Relaxed structures from a DFT study of Te on Si's site next to interstitial O in Si (Fd-3m)

They can include metastable forms, forms that only their symmetry keeps from distorting, and reference structures, such as a clean host or a free molecule. Many lattices were held, and may come from another functional. Learned potentials proposed many of the starting structures, and made any amorphous part.

A supercell with the defect (1 O, 215 Si and 1 Te atoms, charge +2), relaxed in r2SCAN:
217
Lattice="16.3327 0 0 0 0 16.3327 0 -16.3327 0" pbc="T T T"
Si 6.125 -15.65 0.682
Si 0.679 -15.647 0.685
Si 11.557 -15.647 0.696
Si 3.406 -12.931 0.679
Si 8.844 -12.929 0.684
Si 14.284 -12.92 0.697
Si 0.68 -10.204 0.693
Si 6.127 -10.211 0.678
Si 11.567 -10.207 0.685
Si 3.408 -7.495 0.672
Si 8.849 -7.489 0.678
Si 14.288 -7.486 0.685
Si 0.678 -4.769 0.683
Si 6.133 -4.769 0.672
Si 11.568 -4.768 0.681
Si 3.407 -2.04 0.682
Si 8.844 -2.042 0.687
Si 14.286 -2.041 0.685
Si 4.765 -14.289 2.039
Si 15.65 -14.287 2.043
Si 2.043 -11.575 2.037
Si 7.486 -11.569 2.042
Si 4.768 -8.853 2.036
Si 15.648 -8.854 2.037
Si 10.209 -8.847 2.042
Si 2.046 -6.139 2.025
Si 7.492 -6.128 2.036
Si 12.929 -6.125 2.042
Si 4.778 -3.406 2.025
Si 10.213 -3.401 2.037
Si 15.65 -3.405 2.037
Si 2.045 -0.677 2.036
Si 7.498 -0.676 2.031
Si 12.927 -0.678 2.043
Si 10.202 -14.285 2.051
Si 12.925 -11.563 2.052
Si 3.404 -15.652 3.396
Si 8.847 -15.652 3.407
Si 14.289 -15.651 3.4
Si 0.679 -12.928 3.4
Si 6.128 -12.934 3.401
Si 11.568 -12.93 3.409
Si 3.411 -10.225 3.39
Si 8.85 -10.212 3.401
Si 14.29 -10.208 3.408
Si 0.69 -7.513 3.376
Si 6.136 -7.498 3.391
Si 11.573 -7.489 3.402
Si 3.421 -4.783 3.37
Si 8.864 -4.773 3.391
Si 14.291 -4.765 3.399
Si 0.683 -2.044 3.386
Si 6.156 -2.049 3.37
Si 11.567 -2.041 3.4
Si 2.043 -8.875 4.741
Si 15.65 -6.17 4.716
Si 4.777 -6.137 4.742
Si 2.06 -3.419 4.713
Si 7.514 -3.402 4.74
Si 4.817 -0.674 4.708
Si 15.658 -0.685 4.746
Si 2.044 -14.285 4.756
Si 7.488 -14.29 4.764
Si 12.932 -14.293 4.765
Si 4.768 -11.577 4.759
Si 10.21 -11.569 4.765
Si 15.651 -11.573 4.764
Si 7.492 -8.853 4.759
Si 12.93 -8.847 4.766
Si 10.218 -6.128 4.76
Si 12.925 -3.403 4.757
Si 10.213 -0.678 4.763
Si 0.714 -4.834 6.029
Si 3.482 -2.073 6.018
Si 6.127 -15.652 6.122
Si 11.576 -15.656 6.127
Si 0.671 -15.648 6.104
Si 3.401 -12.931 6.123
Si 8.852 -12.934 6.123
Si 14.296 -12.938 6.127
Si 0.681 -10.215 6.121
Si 6.136 -10.224 6.115
Si 11.574 -10.212 6.124
Si 3.431 -7.533 6.085
Si 8.863 -7.498 6.114
Si 14.292 -7.486 6.124
Si 6.172 -4.793 6.086
Si 11.57 -4.762 6.124
Si 8.854 -2.043 6.12
Si 14.286 -2.031 6.106
Si 15.622 -3.537 7.343
Si 2.186 -0.652 7.331
Si 2.036 -6.197 7.424
Si 4.837 -3.392 7.422
Si 4.763 -14.289 7.484
Si 10.212 -14.291 7.485
Si 15.651 -14.297 7.504
Si 2.04 -11.572 7.483
Si 7.492 -11.576 7.483
Si 12.932 -11.573 7.485
Si 4.778 -8.872 7.478
Si 10.216 -8.852 7.483
Si 15.647 -8.856 7.477
Si 7.512 -6.139 7.477
Si 12.929 -6.123 7.486
Si 10.211 -3.401 7.483
Si 7.498 -0.674 7.474
Si 12.934 -0.679 7.503
Si 0.796 -2.146 8.404
Si 3.633 -4.99 8.652
Si 8.849 -15.649 8.846
Si 0.673 -12.922 8.848
Si 6.125 -12.93 8.845
Si 11.535 -12.896 8.848
Si 3.408 -10.22 8.841
Si 8.849 -10.211 8.841
Si 14.288 -10.21 8.847
Si 0.69 -7.516 8.843
Si 6.173 -7.535 8.826
Si 11.568 -7.487 8.846
Si 8.858 -4.77 8.841
Si 6.156 -2.05 8.84
Si 11.56 -2.035 8.848
Si 3.392 -15.644 8.852
Si 14.198 -15.56 8.873
Si 14.283 -4.754 8.857
O 0.079 -1.384 9.608
Si 2.013 -14.286 10.215
Si 7.493 -14.281 10.202
Si 12.864 -14.224 10.239
Si 4.764 -11.573 10.207
Si 10.19 -11.552 10.214
Si 15.644 -11.566 10.212
Si 2.045 -8.87 10.205
Si 7.507 -8.869 10.212
Si 12.919 -8.856 10.204
Si 4.846 -6.206 10.225
Si 15.619 -6.171 10.178
Si 10.212 -6.126 10.208
Te 2.156 -3.529 10.164
Si 7.508 -3.406 10.204
Si 12.921 -3.376 10.216
Si 10.205 -0.672 10.211
Si 4.807 -0.648 10.172
Si 15.404 -0.428 10.464
Si 6.142 -15.634 11.578
Si 11.536 -15.631 11.587
Si 3.398 -12.933 11.565
Si 8.836 -12.918 11.575
Si 14.268 -12.896 11.588
Si 0.676 -10.214 11.573
Si 6.122 -10.21 11.568
Si 11.553 -10.198 11.576
Si 3.399 -7.507 11.56
Si 8.847 -7.484 11.568
Si 14.269 -7.508 11.581
Si 6.144 -4.76 11.56
Si 11.569 -4.761 11.567
Si 8.852 -2.038 11.572
Si 0.628 -15.523 11.673
Si 0.524 -4.901 11.708
Si 14.169 -1.995 11.664
Si 3.533 -1.89 11.697
Si 4.761 -14.286 12.928
Si 10.185 -14.273 12.944
Si 2.04 -11.57 12.932
Si 7.479 -11.564 12.934
Si 12.91 -11.546 12.946
Si 4.767 -8.851 12.933
Si 15.649 -8.854 12.933
Si 10.201 -8.839 12.935
Si 7.489 -6.127 12.932
Si 12.923 -6.124 12.929
Si 10.208 -3.4 12.932
Si 7.492 -0.678 12.931
Si 15.609 -14.199 13.019
Si 2.061 -6.158 12.965
Si 4.793 -3.421 12.961
Si 15.604 -3.347 12.96
Si 1.984 -0.635 12.956
Si 12.846 -0.64 13.012
Si 3.408 -15.641 14.299
Si 8.837 -15.646 14.302
Si 14.267 -15.63 14.326
Si 0.678 -12.883 14.339
Si 6.122 -12.928 14.293
Si 11.559 -12.922 14.301
Si 3.403 -10.213 14.288
Si 8.844 -10.206 14.293
Si 14.282 -10.199 14.304
Si 0.667 -7.507 14.311
Si 6.126 -7.488 14.288
Si 11.565 -7.484 14.295
Si 3.397 -4.76 14.308
Si 8.85 -4.764 14.289
Si 14.276 -4.771 14.302
Si 0.674 -2.036 14.32
Si 6.142 -2.031 14.307
Si 11.525 -2.039 14.334
Si 4.77 -6.131 15.65
Si 2.037 -14.284 15.658
Si 7.479 -14.286 15.656
Si 12.911 -14.273 15.679
Si 4.763 -11.569 15.651
Si 10.202 -11.563 15.658
Si 15.641 -11.543 15.682
Si 2.046 -8.86 15.656
Si 7.486 -8.847 15.652
Si 12.924 -8.84 15.658
Si 10.207 -6.124 15.652
Si 15.649 -6.125 15.657
Si 2.039 -3.401 15.665
Si 7.496 -3.406 15.654
Si 12.921 -3.396 15.659
Si 4.763 -0.678 15.655
Si 10.184 -0.671 15.678
Si 15.639 -0.666 15.665
